Relaxed structures from a DFT study of the reaction Si-O + HF → Si-F + H-O of one molecule with one Si-O bond in amorphous MgSiO3

They can include metastable forms, forms that only their symmetry keeps from distorting, and reference structures, such as a clean host or a free molecule. Many lattices were held, and may come from another functional. Learned potentials proposed many of the starting structures, and made any amorphous part.

A cell of the film with the gas or its products, at a minimum along the reaction's path (1 F, 1 H, 22 Mg, 66 O and 22 Si atoms), relaxed in r2SCAN+rVV10:
112
Lattice="11.1061 0.2487 0.2754 0.2443 10.8023 -0.1162 0.2695 -0.1148 10.902" pbc="T T T"
O 7.704 10.416 0.106
O 10.108 6.309 0.33
Si 4.882 7.319 0.275
O 5.589 8.746 0.412
O 4.846 2.964 0.534
Si 3.773 1.747 0.736
O 5.798 6.079 0.677
Mg 8.694 8.536 0.713
O 4.525 0.365 0.827
O 9.228 1.444 0.882
O 1.308 6.613 1.042
O 9.295 3.997 1.194
Mg 3.68 9.599 1.21
Mg 7.579 2.776 1.343
O 3.644 7.528 1.327
Si 9.482 5.527 1.626
Mg 6.394 10.47 1.622
O 8.089 6.356 1.725
O 3.32 4.959 1.822
Si 2.639 6.353 1.95
F 10.177 8.508 2.022
Si 6.581 5.815 2.076
O 3.1 2.174 2.18
Mg 10.219 2.386 2.224
O 6.519 4.263 2.401
O 6.75 1.384 2.514
Mg 4.539 3.726 2.54
O 7.559 8.981 2.453
O 2.514 10.487 2.463
Si 2.117 1.192 3.147
O 10.211 5.625 3.057
H 10.033 8.266 3.059
O 5.104 9.446 3.109
O 0.586 1.763 3.196
O 6.054 6.819 3.28
Si 6.378 8.492 3.434
O 2.334 6.734 3.484
O 8.918 2.284 3.741
Si 7.433 1.667 3.932
O 9.985 7.936 4.286
Mg 3.489 9.952 4.275
O 4.461 4.25 4.473
Si 9.77 6.303 4.485
Mg 1.006 7.708 4.453
O 2.871 1.142 4.589
O 6.442 2.59 4.819
O 7.54 0.346 4.922
Mg 3.011 5.477 4.95
O 6.934 8.445 4.979
O 1.64 9.479 4.995
Mg 10.352 1.865 5.121
O 8.434 5.751 5.131
Mg 8.795 9.37 5.074
O 11.098 6.057 5.41
O 10.295 10.641 5.399
O 1.827 3.925 5.482
Mg 6.607 6.461 5.497
Si 5.432 3.59 5.558
O 4.268 8.931 5.769
Si 0.387 4.439 5.938
O 2.018 7.045 6.042
Si 0.579 10.207 5.962
O 10.283 3.65 6.115
Mg 2.384 2.136 6.163
O 0.62 1.009 6.435
O 6.361 4.613 6.406
O 4.436 6.438 6.384
Si 3.437 7.742 6.464
Si 7.521 0.659 6.586
O 4.481 2.73 6.639
Mg 8.355 4.111 6.636
Mg 6.11 9.13 6.717
O 5.865 0.548 6.849
O 8.283 2.02 6.908
O 8.118 9.959 7.021
O 6.921 7.177 7.417
O 0.594 5.009 7.5
Mg 0.554 7.176 7.472
O 9.664 7.568 7.519
O 11.451 9.565 7.612
Si 4.874 1.513 7.683
O 3.394 0.853 7.939
O 3.025 8.278 7.947
Mg 5.491 5.809 7.98
Si 8.343 6.946 8.247
O 1.941 2.82 8.263
Mg 9.577 9.434 8.341
Mg 10.555 1.58 8.384
O 8.488 5.323 8.431
O 5.348 9.405 8.561
Si 0.831 3.937 8.728
Si 2.29 1.379 9.059
O 5.583 1.886 9.061
Si 4.037 8.659 9.143
O 0.983 0.507 9.189
O 9.142 0.552 9.159
O 10.584 3.361 9.232
O 5.279 4.466 9.243
O 0.918 7.329 9.412
Mg 1.156 9.352 9.532
O 4.609 7.132 9.627
O 8.214 7.926 9.589
Mg 6.825 9.348 9.788
Mg 8.996 4.177 9.945
Si 5.87 3.235 9.992
O 1.368 4.769 9.985
O 3.105 9.34 10.256
O 7.422 3.224 10.422
O 2.922 1.734 10.482
Si 0.858 6.221 10.547
O 10.388 9.623 10.568
Si 9.187 0.161 10.734

A cell of the film with the gas or its products, at a minimum along the reaction's path (1 F, 1 H, 22 Mg, 66 O and 22 Si atoms), relaxed in r2SCAN+rVV10:
112
Lattice="11.1061 0.2487 0.2754 0.2443 10.8023 -0.1162 0.2695 -0.1148 10.902" pbc="T T T"
O 10.203 9.719 0.216
O 7.72 10.355 0.173
Si 4.907 7.293 0.282
O 4.826 2.924 0.521
O 5.646 8.707 0.458
O 5.821 6.04 0.644
O 10.071 6.631 0.556
Si 3.77 1.708 0.734
Mg 8.664 8.406 0.697
O 4.531 0.335 0.87
O 9.172 1.512 0.883
O 1.398 6.596 0.934
O 9.266 4.115 1.074
Mg 3.765 9.544 1.249
Mg 7.528 2.784 1.318
O 3.696 7.503 1.368
O 3.355 4.924 1.723
Si 9.444 5.597 1.672
Mg 6.42 10.474 1.653
O 8.044 6.416 1.794
Si 2.66 6.306 1.914
Si 6.548 5.818 2.081
O 3.089 2.159 2.172
Mg 10.17 2.494 2.211
O 6.508 4.266 2.406
F 0.789 8.896 2.437
H 1.531 9.785 2.442
O 2.449 10.527 2.402
O 6.693 1.42 2.506
Mg 4.531 3.722 2.544
O 7.623 9.04 2.607
Si 2.079 1.26 3.149
O 10.139 5.512 3.112
O 5.088 9.466 3.107
O 0.549 1.789 3.164
O 5.989 6.845 3.245
O 2.3 6.627 3.442
Si 6.342 8.486 3.473
O 8.861 2.338 3.714
Si 7.378 1.719 3.92
Mg 0.937 7.858 4.114
O 9.958 7.885 4.29
Mg 3.545 9.999 4.376
O 4.405 4.272 4.468
Si 9.748 6.311 4.527
Mg 8.805 9.422 4.507
O 2.853 1.158 4.565
O 6.386 2.617 4.822
O 7.492 0.365 4.87
O 1.678 9.55 4.912
Mg 2.915 5.486 4.966
O 6.882 8.429 5.005
Mg 10.276 1.877 5.114
O 8.409 5.716 5.171
O 10.269 10.653 5.222
O 11.072 6.002 5.436
O 1.784 3.874 5.497
Si 5.368 3.617 5.564
Mg 6.627 6.465 5.558
O 4.268 8.933 5.817
Si 0.532 10.196 5.83
Si 0.335 4.392 5.942
O 1.981 7.113 5.961
O 10.229 3.608 6.118
Mg 2.325 2.106 6.183
O 0.558 0.985 6.397
O 6.31 4.612 6.427
O 4.382 6.428 6.414
Si 7.444 0.626 6.539
Si 3.394 7.741 6.466
O 4.415 2.743 6.631
Mg 8.319 4.098 6.629
O 5.774 0.55 6.762
Mg 6.109 9.1 6.758
O 8.231 1.963 6.914
O 7.996 9.976 7.062
Mg 0.52 7.2 7.373
O 11.359 9.533 7.432
O 0.545 4.951 7.508
O 6.888 7.154 7.482
Si 4.815 1.501 7.642
O 9.627 7.486 7.572
O 3.328 0.85 7.897
Mg 5.434 5.797 7.998
O 3.001 8.255 7.969
Mg 9.521 9.389 8.095
O 1.873 2.789 8.348
Si 8.312 6.894 8.305
Mg 10.546 1.414 8.393
O 8.437 5.27 8.478
O 5.323 9.413 8.607
Si 0.695 3.871 8.73
O 5.522 1.842 9.031
Si 2.254 1.326 9.071
O 0.985 0.395 9.213
O 10.483 3.224 9.156
O 5.217 4.427 9.235
Si 4.013 8.64 9.16
O 9.297 0.264 9.281
O 0.835 7.354 9.378
O 4.612 7.123 9.645
O 8.199 7.873 9.651
Mg 1.124 9.316 9.83
Mg 6.845 9.342 9.797
Mg 8.939 4.06 9.919
Si 5.818 3.189 9.963
O 1.025 4.738 10.036
O 3.114 9.285 10.329
O 7.367 3.14 10.386
O 2.91 1.645 10.492
Si 0.774 6.273 10.544
Si 9.481 10.868 10.78

A cell of the film after the reaction (1 F, 1 H, 22 Mg, 66 O and 22 Si atoms), relaxed in r2SCAN+rVV10:
112
Lattice="11.1061 0.2487 0.2754 0.2443 10.8023 -0.1162 0.2695 -0.1148 10.902" pbc="T T T"
Si 4.94 7.311 0.231
O 7.766 10.332 0.184
O 10.273 9.75 0.296
O 5.72 8.695 0.403
O 4.877 2.894 0.514
O 10.109 6.636 0.544
O 5.787 6.004 0.57
Si 3.795 1.694 0.724
Mg 8.669 8.404 0.68
O 4.559 0.316 0.817
O 9.175 1.529 0.874
O 1.415 6.662 0.958
O 9.339 4.128 1.135
Mg 3.73 9.567 1.241
Mg 7.512 2.757 1.316
O 3.733 7.521 1.317
Mg 6.417 10.437 1.644
O 3.357 4.926 1.716
Si 9.435 5.644 1.656
O 8.014 6.419 1.651
Si 2.714 6.333 1.889
Si 6.531 5.806 1.998
O 3.112 2.157 2.151
Mg 10.201 2.472 2.203
O 6.521 4.26 2.359
H 11.214 9.247 2.392
O 2.524 10.491 2.436
O 6.721 1.384 2.524
Mg 4.531 3.704 2.526
O 7.686 9.017 2.65
Si 2.104 1.199 3.114
O 0.574 1.779 3.145
O 10.028 5.722 3.147
O 10.812 8.791 3.145
O 5.148 9.465 3.066
O 6.003 6.837 3.15
O 2.405 6.687 3.424
Si 6.365 8.46 3.491
O 8.899 2.299 3.717
Si 7.412 1.687 3.937
Mg 9.2 9.608 4.009
Mg 1.097 7.884 4.156
Mg 3.552 10.026 4.288
O 4.458 4.263 4.459
O 2.858 1.193 4.556
Si 9.575 6.162 4.644
F 9.297 7.755 4.736
O 6.447 2.609 4.848
O 7.565 0.311 4.86
Mg 2.999 5.506 4.943
O 1.701 9.573 4.94
O 6.721 8.311 5.043
Mg 10.334 1.906 5.12
O 8.285 5.482 5.227
O 10.296 10.689 5.29
O 10.993 6.096 5.432
O 1.787 3.965 5.454
Si 5.383 3.579 5.574
Mg 6.535 6.413 5.618
O 4.221 8.989 5.799
Si 0.349 4.468 5.933
O 1.986 7.111 5.935
Si 0.576 10.23 5.865
Mg 2.344 2.161 6.14
O 10.255 3.668 6.101
O 0.593 1.023 6.42
O 4.397 6.459 6.391
Si 3.396 7.774 6.438
Si 7.489 0.568 6.534
O 6.259 4.559 6.512
O 4.398 2.704 6.602
O 5.801 0.554 6.707
Mg 8.288 4.008 6.709
Mg 6.093 9.108 6.727
O 8.291 1.907 6.919
O 7.944 9.968 7.183
Mg 0.56 7.23 7.405
O 0.577 4.999 7.501
O 6.903 7.104 7.519
O 11.399 9.549 7.462
Si 4.84 1.473 7.618
O 9.66 7.459 7.559
O 3.357 0.837 7.91
O 2.991 8.25 7.949
Mg 5.407 5.795 8.034
Mg 9.537 9.371 8.068
O 1.92 2.827 8.322
Si 8.343 6.876 8.311
Mg 10.555 1.439 8.404
O 8.489 5.254 8.506
O 5.325 9.416 8.577
Si 0.745 3.907 8.721
O 5.582 1.838 8.987
Si 2.287 1.36 9.056
Si 4.014 8.654 9.131
O 1.003 0.45 9.211
O 10.533 3.26 9.162
O 5.197 4.402 9.244
O 9.364 0.226 9.301
O 0.852 7.393 9.392
O 4.609 7.133 9.608
O 8.265 7.891 9.633
Mg 6.895 9.374 9.73
Mg 1.138 9.367 9.774
Si 5.846 3.175 9.948
Mg 8.99 4.069 9.959
O 1.094 4.782 10.022
O 3.115 9.298 10.297
O 7.402 3.15 10.374
O 2.945 1.68 10.474
Si 0.813 6.305 10.55
Si 9.521 10.862 10.799
